Relaxed crystal structures

ZrVB4 (Pbam), relaxed in r2SCAN:
{"group": "Pbam", "cell": {"a": 5.854, "b": 11.299, "c": 3.367}, "sites": [["Zr", "4g", 0.1262, 0.1495, 0], ["V", "4g", 0.1293, 0.416, 0], ["B", "4h", 0.2905, 0.3129, 0.5], ["B", "4h", 0.368, 0.4675, 0.5], ["B", "4h", 0.3842, 0.0482, 0.5], ["B", "4h", 0.4775, 0.1947, 0.5]]}

Os2ZrSi (Fm-3m), relaxed in r2SCAN:
{"group": "Fm-3m", "cell": {"a": 6.221}, "sites": [["Zr", "4a", 0, 0, 0], ["Si", "4b", 0.5, 0.5, 0.5], ["Os", "8c", 0.25, 0.25, 0.25]]}

Zr2Ru3OsSi2 (Pn-3m), relaxed in r2SCAN:
{"group": "Pn-3m", "origin": 2, "cell": {"a": 6.189}, "sites": [["Zr", "4b", 0, 0, 0], ["Si", "4c", 0.5, 0.5, 0.5], ["Os", "2a", 0.25, 0.25, 0.25], ["Ru", "6d", 0.25, 0.75, 0.75]]}

Zr2Ru3OsSi2 (R3m), relaxed in r2SCAN:
{"group": "R3m", "cell": {"a": 4.376, "c": 21.438}, "sites": [["Zr", "3a", 0, 0, 0.9993], ["Os", "3a", 0, 0, 0.1247], ["Si", "3a", 0, 0, 0.2495], ["Ru", "3a", 0, 0, 0.375], ["Zr", "3a", 0, 0, 0.5006], ["Ru", "3a", 0, 0, 0.6251], ["Si", "3a", 0, 0, 0.7503], ["Ru", "3a", 0, 0, 0.8748]]}

ZrOsIrAl (F-43m), relaxed in r2SCAN:
{"group": "F-43m", "cell": {"a": 6.301}, "sites": [["Zr", "4a", 0, 0, 0], ["Al", "4b", 0.5, 0.5, 0.5], ["Os", "4c", 0.25, 0.25, 0.25], ["Ir", "4d", 0.75, 0.75, 0.75]]}

LiZrIrSi (F-43m), relaxed in PBEsol:
{"group": "F-43m", "cell": {"a": 6.15}, "sites": [["Zr", "4a", 0, 0, 0], ["Si", "4b", 0.5, 0.5, 0.5], ["Li", "4c", 0.25, 0.25, 0.25], ["Ir", "4d", 0.75, 0.75, 0.75]]}

ZrRuBeSi (F-43m), relaxed in PBEsol:
{"group": "F-43m", "cell": {"a": 6.036}, "sites": [["Zr", "4a", 0, 0, 0], ["Si", "4b", 0.5, 0.5, 0.5], ["Be", "4c", 0.25, 0.25, 0.25], ["Ru", "4d", 0.75, 0.75, 0.75]]}

ZrTaIr2GeSb (P-4m2), relaxed in r2SCAN:
{"group": "P-4m2", "cell": {"a": 4.359, "c": 6.15}, "sites": [["Zr", "1a", 0, 0, 0], ["Sb", "1b", 0.5, 0.5, 0], ["Ta", "1c", 0.5, 0.5, 0.5], ["Ge", "1d", 0, 0, 0.5], ["Ir", "2g", 0, 0.5, 0.2657]]}

ZrTaIr2SnSb (P-4m2), relaxed in r2SCAN:
{"group": "P-4m2", "cell": {"a": 4.425, "c": 6.269}, "sites": [["Zr", "1a", 0, 0, 0], ["Sb", "1b", 0.5, 0.5, 0], ["Ta", "1c", 0.5, 0.5, 0.5], ["Sn", "1d", 0, 0, 0.5], ["Ir", "2g", 0, 0.5, 0.2575]]}

Zr2Ir3AlGe (R3m), relaxed in PBEsol:
{"group": "R3m", "cell": {"a": 4.384, "c": 21.374}, "sites": [["Zr", "3a", 0, 0, 0], ["Al", "3a", 0, 0, 0.2393], ["Ir", "3a", 0, 0, 0.3653], ["Zr", "3a", 0, 0, 0.4888], ["Ir", "3a", 0, 0, 0.6163], ["Ge", "3a", 0, 0, 0.7479], ["Ir", "3a", 0, 0, 0.8715]]}

Zr4Ru7Si2Sb2 (Cmm2), relaxed in PBEsol:
{"group": "Cmm2", "cell": {"a": 8.722, "b": 8.881, "c": 6.26}, "sites": [["Zr", "4d", 0.2318, 0, 0.25], ["Zr", "4e", 0, 0.2426, 0.7752], ["Sb", "4d", 0.2466, 0, 0.765], ["Si", "4e", 0, 0.2564, 0.2658], ["Ru", "2a", 0, 0, 0.5085], ["Ru", "2b", 0, 0.5, 0.0265], ["Ru", "2b", 0, 0.5, 0.5016], ["Ru", "4c", 0.25, 0.25, 0.0204], ["Ru", "4c", 0.25, 0.25, 0.4997]]}

ZrTaIr2SnSb (P-4m2), relaxed in PBEsol:
{"group": "P-4m2", "cell": {"a": 4.402, "c": 6.235}, "sites": [["Zr", "1a", 0, 0, 0], ["Sb", "1b", 0.5, 0.5, 0], ["Ta", "1c", 0.5, 0.5, 0.5], ["Sn", "1d", 0, 0, 0.5], ["Ir", "2g", 0, 0.5, 0.2569]]}

HfZrO4 (P212121), relaxed in r2SCAN:
{"group": "P2_12_12_1", "cell": {"a": 10.182, "b": 5.185, "c": 5.309}, "sites": [["Zr", "4a", 0.1381, 0.0422, 0.158], ["Hf", "4a", 0.862, 0.96, 0.8419], ["O", "4a", 0.0334, 0.3314, 0.3368], ["O", "4a", 0.9681, 0.6741, 0.6654], ["O", "4a", 0.2248, 0.7505, 0.4123], ["O", "4a", 0.7761, 0.2457, 0.5873]]}

HfZrO4 (P212121), relaxed in r2SCAN:
{"group": "P2_12_12_1", "cell": {"a": 10.052, "b": 5.25, "c": 5.082}, "sites": [["Zr", "4a", 0.884, 0.0344, 0.2528], ["Hf", "4a", 0.115, 0.965, 0.7452], ["O", "4a", 0.7888, 0.3753, 0.1256], ["O", "4a", 0.2094, 0.6269, 0.8706], ["O", "4a", 0.9778, 0.7379, 0.4992], ["O", "4a", 0.023, 0.2607, 0.5036]]}
